Relaxed structures from a DFT study of HI adsorbed on N/Ti-terminated TiN(100)

They can include metastable forms and reference structures, such as a clean host or a free molecule. Learned potentials proposed many of the starting structures, and made any amorphous part.

A slab (HIN48Ti48), relaxed in rev-vdW-DF2 with the first 48 atoms held:
98
Lattice="10.7848 0 0 -4.148 9.9552 0 0 0 25" pbc="T T F"
N 0.01 0 6
Ti 2.084 0.415 6
N 4.158 0.83 6
Ti 6.232 1.244 6
N 8.306 1.659 6
Ti -0.405 2.074 6
N 1.669 2.489 6
Ti 3.743 2.904 6
N 5.817 3.318 6
Ti 7.891 3.733 6
N -0.82 4.148 6
Ti 1.254 4.563 6
N 3.328 4.978 6
Ti 5.402 5.392 6
N 7.476 5.807 6
Ti -1.234 6.222 6
N 0.84 6.637 6
Ti 2.914 7.052 6
N 4.988 7.466 6
Ti 7.062 7.881 6
N -1.649 8.296 6
Ti 0.425 8.711 6
N 2.499 9.126 6
Ti 4.573 9.54 6
Ti 0.01 0 8.115
N 2.084 0.415 8.115
Ti 4.158 0.83 8.115
N 6.232 1.244 8.115
Ti 8.306 1.659 8.115
N -0.405 2.074 8.115
Ti 1.669 2.489 8.115
N 3.743 2.904 8.115
Ti 5.817 3.318 8.115
N 7.891 3.733 8.115
Ti -0.82 4.148 8.115
N 1.254 4.563 8.115
Ti 3.328 4.978 8.115
N 5.402 5.392 8.115
Ti 7.476 5.807 8.115
N -1.234 6.222 8.115
Ti 0.84 6.637 8.115
N 2.914 7.052 8.115
Ti 4.988 7.466 8.115
N 7.062 7.881 8.115
Ti -1.649 8.296 8.115
N 0.425 8.711 8.115
Ti 2.499 9.126 8.115
N 4.573 9.54 8.115
N 0.011 0 10.243
Ti 2.091 0.418 10.227
N 4.157 0.83 10.241
Ti 6.224 1.241 10.231
N 8.305 1.659 10.243
Ti -0.404 2.075 10.221
N 1.67 2.489 10.243
Ti 3.744 2.896 10.225
N 5.817 3.318 10.242
Ti 7.892 3.734 10.222
N -0.819 4.148 10.242
Ti 1.254 4.56 10.22
N 3.328 4.977 10.243
Ti 5.403 5.393 10.222
N 7.476 5.807 10.242
Ti -1.235 6.22 10.221
N 0.84 6.638 10.243
Ti 2.915 7.056 10.221
N 4.988 7.466 10.242
Ti 7.06 7.88 10.221
N -1.649 8.296 10.243
Ti 0.425 8.719 10.225
N 2.499 9.126 10.242
Ti 4.57 9.539 10.222
Ti 0.012 -0.001 12.236
Ti 8.313 1.661 12.236
Ti 1.667 2.491 12.237
Ti 5.816 3.328 12.237
Ti -0.819 4.149 12.237
Ti 3.327 4.979 12.235
Ti 7.478 5.808 12.236
Ti 0.839 6.636 12.235
Ti 4.989 7.465 12.237
Ti -1.649 8.294 12.236
Ti 2.502 9.117 12.237
Ti 4.147 0.827 12.259
N 2.08 0.413 12.389
N 6.242 1.247 12.392
N -0.405 2.074 12.388
N 3.741 2.909 12.375
N 7.892 3.734 12.388
N 1.254 4.564 12.387
N 5.402 5.393 12.388
N -1.234 6.222 12.388
N 2.914 7.051 12.388
N 7.062 7.881 12.388
N 0.425 8.704 12.375
N 4.574 9.54 12.387
I 5.263 1.042 15.284
H 4.436 0.864 16.705

A slab (HIN48Ti48), relaxed in rev-vdW-DF2 with the first 48 atoms held:
98
Lattice="10.7848 0 0 -4.148 9.9552 0 0 0 25" pbc="T T F"
N 0.01 0 6
Ti 2.084 0.415 6
N 4.158 0.83 6
Ti 6.232 1.244 6
N 8.306 1.659 6
Ti -0.405 2.074 6
N 1.669 2.489 6
Ti 3.743 2.904 6
N 5.817 3.318 6
Ti 7.891 3.733 6
N -0.82 4.148 6
Ti 1.254 4.563 6
N 3.328 4.978 6
Ti 5.402 5.392 6
N 7.476 5.807 6
Ti -1.234 6.222 6
N 0.84 6.637 6
Ti 2.914 7.052 6
N 4.988 7.466 6
Ti 7.062 7.881 6
N -1.649 8.296 6
Ti 0.425 8.711 6
N 2.499 9.126 6
Ti 4.573 9.54 6
Ti 0.01 0 8.115
N 2.084 0.415 8.115
Ti 4.158 0.83 8.115
N 6.232 1.244 8.115
Ti 8.306 1.659 8.115
N -0.405 2.074 8.115
Ti 1.669 2.489 8.115
N 3.743 2.904 8.115
Ti 5.817 3.318 8.115
N 7.891 3.733 8.115
Ti -0.82 4.148 8.115
N 1.254 4.563 8.115
Ti 3.328 4.978 8.115
N 5.402 5.392 8.115
Ti 7.476 5.807 8.115
N -1.234 6.222 8.115
Ti 0.84 6.637 8.115
N 2.914 7.052 8.115
Ti 4.988 7.466 8.115
N 7.062 7.881 8.115
Ti -1.649 8.296 8.115
N 0.425 8.711 8.115
Ti 2.499 9.126 8.115
N 4.573 9.54 8.115
N 0.009 -0.001 10.243
Ti 2.087 0.417 10.221
N 4.158 0.83 10.242
Ti 6.232 1.236 10.231
N 8.306 1.659 10.242
Ti -0.404 2.075 10.222
N 1.669 2.489 10.242
Ti 3.743 2.901 10.222
N 5.817 3.317 10.244
Ti 7.891 3.735 10.222
N -0.819 4.148 10.242
Ti 1.254 4.561 10.221
N 3.328 4.979 10.243
Ti 5.403 5.394 10.221
N 7.476 5.807 10.242
Ti -1.236 6.221 10.221
N 0.84 6.637 10.243
Ti 2.914 7.059 10.227
N 4.987 7.467 10.243
Ti 7.059 7.879 10.22
N -1.648 8.296 10.243
Ti 0.432 8.715 10.225
N 2.499 9.125 10.241
Ti 4.565 9.538 10.225
Ti 0.012 -0.001 12.235
Ti 4.149 0.829 12.237
Ti 8.315 1.662 12.237
Ti 1.668 2.49 12.237
Ti 5.816 3.325 12.236
Ti -0.819 4.15 12.236
Ti 3.327 4.979 12.236
Ti 7.477 5.809 12.237
Ti 0.837 6.636 12.236
Ti 4.99 7.465 12.237
Ti -1.65 8.295 12.235
Ti 2.501 9.115 12.259
N 2.083 0.414 12.388
N 6.23 1.254 12.392
N -0.404 2.074 12.388
N 3.742 2.905 12.387
N 7.892 3.734 12.388
N 1.254 4.563 12.388
N 5.403 5.392 12.388
N -1.235 6.222 12.388
N 2.914 7.048 12.389
N 7.062 7.881 12.387
N 0.419 8.708 12.376
N 4.579 9.541 12.375
I 6.429 0.287 15.289
H 2.443 9.427 16.718

A slab (HIN48Ti48), relaxed in rev-vdW-DF2 with the first 48 atoms held:
98
Lattice="10.7848 0 0 -4.148 9.9552 0 0 0 25" pbc="T T F"
N 0.01 0 6
Ti 2.084 0.415 6
N 4.158 0.83 6
Ti 6.232 1.244 6
N 8.306 1.659 6
Ti -0.405 2.074 6
N 1.669 2.489 6
Ti 3.743 2.904 6
N 5.817 3.318 6
Ti 7.891 3.733 6
N -0.82 4.148 6
Ti 1.254 4.563 6
N 3.328 4.978 6
Ti 5.402 5.392 6
N 7.476 5.807 6
Ti -1.234 6.222 6
N 0.84 6.637 6
Ti 2.914 7.052 6
N 4.988 7.466 6
Ti 7.062 7.881 6
N -1.649 8.296 6
Ti 0.425 8.711 6
N 2.499 9.126 6
Ti 4.573 9.54 6
Ti 0.01 0 8.115
N 2.084 0.415 8.115
Ti 4.158 0.83 8.115
N 6.232 1.244 8.115
Ti 8.306 1.659 8.115
N -0.405 2.074 8.115
Ti 1.669 2.489 8.115
N 3.743 2.904 8.115
Ti 5.817 3.318 8.115
N 7.891 3.733 8.115
Ti -0.82 4.148 8.115
N 1.254 4.563 8.115
Ti 3.328 4.978 8.115
N 5.402 5.392 8.115
Ti 7.476 5.807 8.115
N -1.234 6.222 8.115
Ti 0.84 6.637 8.115
N 2.914 7.052 8.115
Ti 4.988 7.466 8.115
N 7.062 7.881 8.115
Ti -1.649 8.296 8.115
N 0.425 8.711 8.115
Ti 2.499 9.126 8.115
N 4.573 9.54 8.115
N 0.01 0 10.242
Ti 2.085 0.415 10.222
N 4.158 0.829 10.242
Ti 6.231 1.242 10.22
N 8.306 1.658 10.243
Ti -0.404 2.075 10.222
N 1.669 2.489 10.242
Ti 3.743 2.902 10.221
N 5.817 3.319 10.243
Ti 7.892 3.737 10.222
N -0.82 4.148 10.242
Ti 1.253 4.562 10.221
N 3.328 4.978 10.243
Ti 5.403 5.4 10.225
N 7.476 5.808 10.242
Ti -1.237 6.221 10.222
N 0.841 6.637 10.243
Ti 2.921 7.055 10.227
N 4.987 7.466 10.241
Ti 7.054 7.878 10.231
N -1.65 8.296 10.243
Ti 0.426 8.712 10.221
N 2.499 9.125 10.243
Ti 4.573 9.533 10.225
Ti 0.009 0.009 12.237
Ti 4.159 0.831 12.237
Ti 8.305 1.661 12.235
Ti 1.671 2.49 12.236
Ti 5.816 3.317 12.235
Ti -0.818 4.147 12.237
Ti 3.328 4.975 12.236
Ti 7.479 5.799 12.237
Ti 0.842 6.636 12.236
Ti -1.642 8.298 12.236
Ti 2.497 9.128 12.237
Ti 4.977 7.464 12.259
N 2.085 0.415 12.388
N 6.232 1.245 12.387
N -0.405 2.075 12.388
N 3.743 2.904 12.388
N 7.891 3.732 12.388
N 1.255 4.563 12.388
N 5.402 5.386 12.375
N -1.233 6.222 12.387
N 2.909 7.05 12.389
N 7.072 7.884 12.393
N 0.425 8.711 12.388
N 4.571 9.546 12.375
I 6.08 7.687 15.286
H 5.241 7.515 16.7

A slab (HIN48Ti48), relaxed in rev-vdW-DF2 with the first 48 atoms held:
98
Lattice="10.7848 0 0 -4.148 9.9552 0 0 0 25" pbc="T T F"
N 0.01 0 6
Ti 2.084 0.415 6
N 4.158 0.83 6
Ti 6.232 1.244 6
N 8.306 1.659 6
Ti -0.405 2.074 6
N 1.669 2.489 6
Ti 3.743 2.904 6
N 5.817 3.318 6
Ti 7.891 3.733 6
N -0.82 4.148 6
Ti 1.254 4.563 6
N 3.328 4.978 6
Ti 5.402 5.392 6
N 7.476 5.807 6
Ti -1.234 6.222 6
N 0.84 6.637 6
Ti 2.914 7.052 6
N 4.988 7.466 6
Ti 7.062 7.881 6
N -1.649 8.296 6
Ti 0.425 8.711 6
N 2.499 9.126 6
Ti 4.573 9.54 6
Ti 0.01 0 8.115
N 2.084 0.415 8.115
Ti 4.158 0.83 8.115
N 6.232 1.244 8.115
Ti 8.306 1.659 8.115
N -0.405 2.074 8.115
Ti 1.669 2.489 8.115
N 3.743 2.904 8.115
Ti 5.817 3.318 8.115
N 7.891 3.733 8.115
Ti -0.82 4.148 8.115
N 1.254 4.563 8.115
Ti 3.328 4.978 8.115
N 5.402 5.392 8.115
Ti 7.476 5.807 8.115
N -1.234 6.222 8.115
Ti 0.84 6.637 8.115
N 2.914 7.052 8.115
Ti 4.988 7.466 8.115
N 7.062 7.881 8.115
Ti -1.649 8.296 8.115
N 0.425 8.711 8.115
Ti 2.499 9.126 8.115
N 4.573 9.54 8.115
N 0.01 0 10.243
Ti 2.086 0.416 10.221
N 4.158 0.83 10.242
Ti 6.231 1.24 10.221
N 8.306 1.658 10.243
Ti -0.404 2.076 10.221
N 1.669 2.489 10.242
Ti 3.742 2.903 10.222
N 5.817 3.319 10.243
Ti 7.892 3.736 10.22
N -0.82 4.148 10.242
Ti 1.253 4.562 10.222
N 3.328 4.978 10.242
Ti 5.402 5.401 10.225
N 7.476 5.807 10.243
Ti -1.236 6.221 10.221
N 0.841 6.637 10.243
Ti 2.921 7.055 10.231
N 4.988 7.466 10.241
Ti 7.054 7.878 10.227
N -1.65 8.296 10.243
Ti 0.427 8.712 10.222
N 2.499 9.125 10.242
Ti 4.572 9.532 10.225
Ti 0.01 0.002 12.236
Ti 4.156 0.831 12.237
Ti 8.307 1.66 12.235
Ti 1.668 2.488 12.236
Ti 5.819 3.317 12.235
Ti -0.82 4.146 12.237
Ti 3.329 4.968 12.237
Ti 7.478 5.805 12.237
Ti 0.832 6.635 12.236
Ti -1.651 8.297 12.236
Ti 2.496 9.134 12.237
Ti 4.998 7.469 12.259
N 2.084 0.415 12.388
N 6.232 1.245 12.388
N -0.405 2.074 12.388
N 3.743 2.903 12.388
N 7.891 3.732 12.387
N 1.254 4.562 12.388
N 5.404 5.387 12.375
N -1.235 6.222 12.388
N 2.904 7.049 12.392
N 7.066 7.883 12.389
N 0.423 8.711 12.387
N 4.573 9.547 12.376
I 3.883 7.242 15.288
H 4.713 7.412 16.707
